Relaxed surfaces of MoTc7As15Te (Pm)

Miller indices refer to the conventional cell with roughly a = 5.7 Å, b = 12.0 Å, c = 6.4 Å, beta = 89.6°. A slab's termination, or an adsorbate's site, needn't be the most stable one. Unless it was free, the lattice is the bulk crystal's, which may come from another functional.

A (101) slab (30 As, 2 Mo, 14 Tc and 2 Te atoms), relaxed in RPBE with the first 16 atoms held:
48
Lattice="8.5769 0 0 0 12.0361 0 0 0 22.8225" pbc="T T F"
As 1.882 1.53 10.086
As 1.9 4.52 10.096
As 1.9 7.516 10.096
As 1.882 10.506 10.086
As 7.614 0 11.13
As 7.446 3.061 11.241
As 7.435 6.018 11.236
As 7.446 8.975 11.241
Te 4.918 0 11.593
As 4.875 3.103 11.582
As 4.879 6.018 11.587
As 4.875 8.934 11.582
As 1.871 1.535 12.715
As 1.842 4.521 12.712
As 1.842 7.515 12.712
As 1.871 10.501 12.715
Te 0.962 0 7.501
As 1.028 3.069 7.929
As 0.985 6.018 7.912
As 1.028 8.967 7.929
As 5.644 1.503 8.602
As 5.644 10.533 8.602
As 5.66 4.511 8.697
As 5.66 7.525 8.697
Mo 3.665 0 9.103
Tc 8.047 1.543 9.242
Tc 8.047 10.493 9.242
Tc 3.766 3.028 9.304
Tc 8.053 4.527 9.268
Tc 3.776 6.018 9.312
Tc 8.053 7.509 9.268
Tc 3.766 9.008 9.304
Mo 8.531 0 13.447
Tc 8.556 3.032 13.503
Tc 4.239 4.527 13.546
Tc 8.538 6.018 13.503
Tc 4.239 7.509 13.546
Tc 8.556 9.004 13.503
Tc 4.268 1.54 13.646
Tc 4.268 10.496 13.646
As 6.706 1.534 14.121
As 6.65 4.522 14.13
As 6.65 7.514 14.13
As 6.706 10.502 14.121
As 2.694 2.995 14.912
As 2.708 6.018 14.895
As 2.694 9.041 14.912
As 4.062 0 15.504

A (101) slab with H added as an adsorbate (30 As, 1 H, 2 Mo, 14 Tc and 2 Te atoms), relaxed in RPBE with the first 28 atoms held:
49
Lattice="8.5769 0 0 0 12.0361 0 0 0 22.8225" pbc="T T F"
Te 0.962 0 6.251
As 1.028 3.069 6.679
As 0.985 6.018 6.662
As 1.028 8.967 6.679
As 5.644 1.503 7.352
As 5.66 4.511 7.447
As 5.66 7.525 7.447
As 5.644 10.533 7.352
Mo 3.665 0 7.853
Tc 8.047 1.543 7.992
Tc 8.053 4.527 8.018
Tc 8.053 7.509 8.018
Tc 8.047 10.493 7.992
Tc 3.766 3.028 8.054
Tc 3.776 6.018 8.062
Tc 3.766 9.008 8.054
As 1.882 1.53 8.836
As 1.9 4.52 8.846
As 1.9 7.516 8.846
As 1.882 10.506 8.836
As 7.614 0 9.88
As 7.446 3.061 9.991
As 7.435 6.018 9.986
As 7.446 8.975 9.991
Te 4.918 0 10.343
As 4.875 3.103 10.332
As 4.879 6.018 10.337
As 4.875 8.934 10.332
As 1.809 1.534 11.339
As 1.809 10.502 11.339
As 1.793 4.527 11.354
As 1.793 7.509 11.354
Tc 8.555 3.014 12.246
Tc 8.539 6.018 12.25
Tc 8.555 9.022 12.246
Mo 8.575 0 12.319
Tc 4.212 4.524 12.279
Tc 4.212 7.512 12.279
Tc 4.2 1.519 12.36
Tc 4.2 10.517 12.36
As 6.667 1.555 12.946
As 6.633 4.526 12.885
As 6.633 7.511 12.885
As 6.667 10.481 12.946
H 4.805 0 13.202
As 2.454 0 13.553
As 2.595 3.045 13.574
As 2.608 6.018 13.564
As 2.595 8.991 13.574

A (101) slab with H added as an adsorbate (30 As, 1 H, 2 Mo, 14 Tc and 2 Te atoms), relaxed in RPBE with the first 28 atoms held:
49
Lattice="8.5769 0 0 0 12.0361 0 0 0 22.8225" pbc="T T F"
Te 0.962 0 6.251
As 1.028 3.069 6.679
As 0.985 6.018 6.662
As 1.028 8.967 6.679
As 5.644 1.503 7.352
As 5.66 4.511 7.447
As 5.66 7.525 7.447
As 5.644 10.533 7.352
Mo 3.665 0 7.853
Tc 8.047 1.543 7.992
Tc 8.053 4.527 8.018
Tc 8.053 7.509 8.018
Tc 8.047 10.493 7.992
Tc 3.766 3.028 8.054
Tc 3.776 6.018 8.062
Tc 3.766 9.008 8.054
As 1.882 1.53 8.836
As 1.9 4.52 8.846
As 1.9 7.516 8.846
As 1.882 10.506 8.836
As 7.614 0 9.88
As 7.446 3.061 9.991
As 7.435 6.018 9.986
As 7.446 8.975 9.991
Te 4.918 0 10.343
As 4.875 3.103 10.332
As 4.879 6.018 10.337
As 4.875 8.934 10.332
As 1.773 4.496 11.349
As 1.775 7.54 11.349
As 1.841 1.474 11.366
As 1.843 10.562 11.367
Tc 8.544 3.001 12.243
Tc 8.544 9.035 12.241
Mo 8.554 0 12.297
Tc 4.221 1.537 12.341
Tc 4.195 4.528 12.274
Tc 8.543 6.018 12.252
Tc 4.197 7.508 12.274
Tc 4.222 10.499 12.342
As 6.643 1.495 12.943
As 6.638 4.5 12.869
As 6.639 7.537 12.87
As 6.644 10.541 12.944
As 2.581 3.014 13.546
As 2.577 6.019 13.529
As 2.586 9.021 13.547
H 1.491 0.001 13.663
As 3.204 0.001 14.056

A (101) slab with H added as an adsorbate (30 As, 1 H, 2 Mo, 14 Tc and 2 Te atoms), relaxed in RPBE with the first 28 atoms held:
49
Lattice="8.5769 0 0 0 12.0361 0 0 0 22.8225" pbc="T T F"
Te 0.962 0 6.251
As 1.028 3.069 6.679
As 0.985 6.018 6.662
As 1.028 8.967 6.679
As 5.644 1.503 7.352
As 5.66 4.511 7.447
As 5.66 7.525 7.447
As 5.644 10.533 7.352
Mo 3.665 0 7.853
Tc 8.047 1.543 7.992
Tc 8.053 4.527 8.018
Tc 8.053 7.509 8.018
Tc 8.047 10.493 7.992
Tc 3.766 3.028 8.054
Tc 3.776 6.018 8.062
Tc 3.766 9.008 8.054
As 1.882 1.53 8.836
As 1.9 4.52 8.846
As 1.9 7.516 8.846
As 1.882 10.506 8.836
As 7.614 0 9.88
As 7.446 3.061 9.991
As 7.435 6.018 9.986
As 7.446 8.975 9.991
Te 4.918 0 10.343
As 4.875 3.103 10.332
As 4.879 6.018 10.337
As 4.875 8.934 10.332
As 1.829 1.553 11.332
As 1.784 4.526 11.36
As 1.796 7.515 11.353
As 1.821 10.507 11.367
Tc 8.547 3.007 12.248
Tc 8.537 6.028 12.25
Tc 8.55 9.008 12.241
Mo 0.013 0.033 12.306
Tc 4.209 1.559 12.32
Tc 4.208 4.54 12.281
Tc 4.21 7.513 12.273
Tc 4.204 10.503 12.393
As 6.711 10.534 12.837
As 6.633 4.52 12.868
As 6.622 7.511 12.901
As 6.637 1.536 12.953
As 2.564 0.053 13.537
As 2.612 3.053 13.578
As 2.606 6.02 13.566
As 2.577 8.966 13.591
H 4.656 10.679 13.998

A (101) slab (30 As, 2 Mo, 14 Tc and 2 Te atoms), relaxed in RPBE with the first 28 atoms held:
48
Lattice="8.5769 0 0 0 12.0361 0 0 0 22.8225" pbc="T T F"
Te 0.962 0 6.251
As 1.028 3.069 6.679
As 0.985 6.018 6.662
As 1.028 8.967 6.679
As 5.644 1.503 7.352
As 5.66 4.511 7.447
As 5.66 7.525 7.447
As 5.644 10.533 7.352
Mo 3.665 0 7.853
Tc 8.047 1.543 7.992
Tc 8.053 4.527 8.018
Tc 8.053 7.509 8.018
Tc 8.047 10.493 7.992
Tc 3.766 3.028 8.054
Tc 3.776 6.018 8.062
Tc 3.766 9.008 8.054
As 1.882 1.53 8.836
As 1.9 4.52 8.846
As 1.9 7.516 8.846
As 1.882 10.506 8.836
As 7.614 0 9.88
As 7.446 3.061 9.991
As 7.435 6.018 9.986
As 7.446 8.975 9.991
Te 4.918 0 10.343
As 4.875 3.103 10.332
As 4.879 6.018 10.337
As 4.875 8.934 10.332
As 1.818 1.538 11.331
As 1.818 10.498 11.331
As 1.78 4.522 11.354
As 1.78 7.515 11.354
Tc 8.548 3.006 12.248
Tc 8.548 9.03 12.248
Mo 0.028 0 12.316
Tc 4.209 1.551 12.323
Tc 4.204 4.533 12.282
Tc 8.535 6.018 12.254
Tc 4.204 7.503 12.282
Tc 4.209 10.485 12.323
As 6.65 1.506 12.931
As 6.632 4.511 12.879
As 6.632 7.525 12.879
As 6.65 10.53 12.931
As 2.61 0 13.515
As 2.591 3.038 13.56
As 2.595 6.018 13.558
As 2.591 8.998 13.56

A (101) slab with OH added as an adsorbate (30 As, 1 H, 2 Mo, 1 O, 14 Tc and 2 Te atoms), relaxed in RPBE with the first 28 atoms held:
50
Lattice="8.5769 0 0 0 12.0361 0 0 0 22.8225" pbc="T T F"
Te 0.962 0 6.251
As 1.028 3.069 6.679
As 0.985 6.018 6.662
As 1.028 8.967 6.679
As 5.644 1.503 7.352
As 5.66 4.511 7.447
As 5.66 7.525 7.447
As 5.644 10.533 7.352
Mo 3.665 0 7.853
Tc 8.047 1.543 7.992
Tc 8.053 4.527 8.018
Tc 8.053 7.509 8.018
Tc 8.047 10.493 7.992
Tc 3.766 3.028 8.054
Tc 3.776 6.018 8.062
Tc 3.766 9.008 8.054
As 1.882 1.53 8.836
As 1.9 4.52 8.846
As 1.9 7.516 8.846
As 1.882 10.506 8.836
As 7.614 0 9.88
As 7.446 3.061 9.991
As 7.435 6.018 9.986
As 7.446 8.975 9.991
Te 4.918 0 10.343
As 4.875 3.103 10.332
As 4.879 6.018 10.337
As 4.875 8.934 10.332
As 1.774 4.502 11.34
As 1.774 7.534 11.34
As 1.819 1.456 11.411
As 1.819 10.58 11.411
Tc 8.544 3.023 12.224
Tc 8.536 6.018 12.25
Tc 8.544 9.013 12.224
Tc 4.177 4.528 12.271
Tc 4.177 7.508 12.271
Tc 4.223 1.551 12.357
Tc 4.223 10.485 12.357
Mo 8.55 0 12.516
As 6.656 1.57 12.918
As 6.622 4.521 12.874
As 6.622 7.515 12.874
As 6.656 10.466 12.918
As 2.553 6.018 13.527
As 2.556 2.984 13.552
As 2.556 9.052 13.552
O 0.819 0 14.247
As 4.223 0 14.235
H 1.803 0 14.288

A (101) slab (30 As, 2 Mo, 14 Tc and 2 Te atoms), relaxed in RPBE with the first 28 atoms held:
48
Lattice="8.5769 0 0 0 12.0361 0 0 0 22.8225" pbc="T T F"
Te 0.962 0 6.251
As 1.028 3.069 6.679
As 0.985 6.018 6.662
As 1.028 8.967 6.679
As 5.644 1.503 7.352
As 5.66 4.511 7.447
As 5.66 7.525 7.447
As 5.644 10.533 7.352
Mo 3.665 0 7.853
Tc 8.047 1.543 7.992
Tc 8.053 4.527 8.018
Tc 8.053 7.509 8.018
Tc 8.047 10.493 7.992
Tc 3.766 3.028 8.054
Tc 3.776 6.018 8.062
Tc 3.766 9.008 8.054
As 1.882 1.53 8.836
As 1.9 4.52 8.846
As 1.9 7.516 8.846
As 1.882 10.506 8.836
As 7.614 0 9.88
As 7.446 3.061 9.991
As 7.435 6.018 9.986
As 7.446 8.975 9.991
Te 4.918 0 10.343
As 4.875 3.103 10.332
As 4.879 6.018 10.337
As 4.875 8.934 10.332
As 1.833 1.462 11.409
As 1.788 4.497 11.351
As 1.788 7.538 11.351
As 1.833 10.573 11.409
Mo 8.479 0 12.213
Tc 8.555 3.013 12.246
Tc 8.543 6.018 12.245
Tc 8.556 9.023 12.246
Tc 4.193 4.525 12.271
Tc 4.193 7.511 12.271
Tc 4.226 1.54 12.382
Tc 4.227 10.495 12.381
As 6.665 1.547 12.88
As 6.634 4.522 12.881
As 6.634 7.514 12.882
As 6.665 10.49 12.878
As 2.575 6.018 13.532
As 2.587 2.995 13.578
As 2.588 9.04 13.578
As 3.994 -0.001 14.232

A (101) slab with OH added as an adsorbate (30 As, 1 H, 2 Mo, 1 O, 14 Tc and 2 Te atoms), relaxed in RPBE with the first 28 atoms held:
50
Lattice="8.5769 0 0 0 12.0361 0 0 0 22.8225" pbc="T T F"
As 4.062 0 6.068
As 2.694 2.995 6.661
As 2.708 6.018 6.678
As 2.694 9.041 6.661
As 6.65 4.522 7.442
As 6.65 7.514 7.442
As 6.706 1.534 7.451
As 6.706 10.502 7.451
Tc 4.268 1.54 7.927
Tc 4.268 10.496 7.927
Tc 4.239 4.527 8.027
Tc 4.239 7.509 8.027
Mo 8.531 0 8.126
Tc 8.556 3.032 8.07
Tc 8.538 6.018 8.07
Tc 8.556 9.004 8.07
As 1.871 1.535 8.858
As 1.842 4.521 8.861
As 1.842 7.515 8.861
As 1.871 10.501 8.858
Te 4.918 0 9.98
As 4.875 3.103 9.991
As 4.879 6.018 9.986
As 4.875 8.934 9.991
As 7.446 3.061 10.332
As 7.435 6.018 10.337
As 7.446 8.975 10.332
As 7.614 0 10.442
As 1.916 1.463 11.448
As 1.951 4.503 11.355
As 1.951 7.534 11.355
As 1.916 10.573 11.448
Tc 3.768 3.025 12.23
Tc 3.768 9.011 12.23
Tc 8.067 1.561 12.315
Tc 8.123 4.526 12.275
Tc 3.77 6.018 12.252
Tc 8.123 7.51 12.275
Tc 8.067 10.475 12.315
Mo 3.728 0 12.64
As 5.662 1.594 12.917
As 5.686 4.525 12.88
As 5.686 7.511 12.88
As 5.662 10.442 12.917
As 1.143 6.018 13.545
As 1.145 2.983 13.573
As 1.145 9.053 13.573
O 3.001 0 14.383
Te 8.204 0 14.512
H 2.008 0 14.559

A (101) slab with OH added as an adsorbate (30 As, 1 H, 2 Mo, 1 O, 14 Tc and 2 Te atoms), relaxed in RPBE with the first 28 atoms held:
50
Lattice="8.5769 0 0 0 12.0361 0 0 0 22.8225" pbc="T T F"
Te 0.962 0 6.251
As 1.028 3.069 6.679
As 0.985 6.018 6.662
As 1.028 8.967 6.679
As 5.644 1.503 7.352
As 5.66 4.511 7.447
As 5.66 7.525 7.447
As 5.644 10.533 7.352
Mo 3.665 0 7.853
Tc 8.047 1.543 7.992
Tc 8.053 4.527 8.018
Tc 8.053 7.509 8.018
Tc 8.047 10.493 7.992
Tc 3.766 3.028 8.054
Tc 3.776 6.018 8.062
Tc 3.766 9.008 8.054
As 1.882 1.53 8.836
As 1.9 4.52 8.846
As 1.9 7.516 8.846
As 1.882 10.506 8.836
As 7.614 0 9.88
As 7.446 3.061 9.991
As 7.435 6.018 9.986
As 7.446 8.975 9.991
Te 4.918 0 10.343
As 4.875 3.103 10.332
As 4.879 6.018 10.337
As 4.875 8.934 10.332
As 1.774 4.499 11.344
As 1.774 7.537 11.345
As 1.834 1.464 11.379
As 1.833 10.572 11.379
Tc 8.542 3.008 12.227
Tc 8.542 9.028 12.227
Tc 4.188 4.527 12.274
Tc 8.541 6.018 12.251
Tc 4.188 7.508 12.274
Mo 8.567 0 12.422
Tc 4.219 1.528 12.354
Tc 4.219 10.508 12.354
As 6.648 1.519 12.934
As 6.633 4.507 12.872
As 6.633 7.529 12.872
As 6.648 10.517 12.935
As 2.57 2.995 13.536
As 2.57 6.018 13.529
As 2.572 9.04 13.537
O 1.272 0 14.066
As 3.569 0 14.186
H 0.893 12.032 14.962

A (101) slab (30 As, 2 Mo, 14 Tc and 2 Te atoms), relaxed in RPBE with the first 28 atoms held:
48
Lattice="8.5769 0 0 0 12.0361 0 0 0 22.8225" pbc="T T F"
As 4.062 0 6.068
As 2.694 2.995 6.661
As 2.708 6.018 6.678
As 2.694 9.041 6.661
As 6.65 4.522 7.442
As 6.65 7.514 7.442
As 6.706 1.534 7.451
As 6.706 10.502 7.451
Tc 4.268 1.54 7.927
Tc 4.268 10.496 7.927
Tc 4.239 4.527 8.027
Tc 4.239 7.509 8.027
Mo 8.531 0 8.126
Tc 8.556 3.032 8.07
Tc 8.538 6.018 8.07
Tc 8.556 9.004 8.07
As 1.871 1.535 8.858
As 1.842 4.521 8.861
As 1.842 7.515 8.861
As 1.871 10.501 8.858
Te 4.918 0 9.98
As 4.875 3.103 9.991
As 4.879 6.018 9.986
As 4.875 8.934 9.991
As 7.446 3.061 10.332
As 7.435 6.018 10.337
As 7.446 8.975 10.332
As 7.614 0 10.442
As 1.926 1.502 11.365
As 1.96 4.517 11.352
As 1.96 7.519 11.352
As 1.926 10.534 11.365
Tc 3.763 3.02 12.25
Tc 3.763 9.016 12.25
Tc 8.091 1.545 12.305
Tc 8.105 4.527 12.278
Tc 3.776 6.018 12.258
Tc 8.105 7.509 12.278
Tc 8.091 10.491 12.305
Mo 3.692 0 12.448
As 5.683 4.505 12.876
As 5.683 7.531 12.876
As 5.677 1.506 12.964
As 5.677 10.53 12.964
As 1.158 3.063 13.542
As 1.158 8.973 13.542
As 1.125 6.018 13.551
Te 1.034 0 14.023
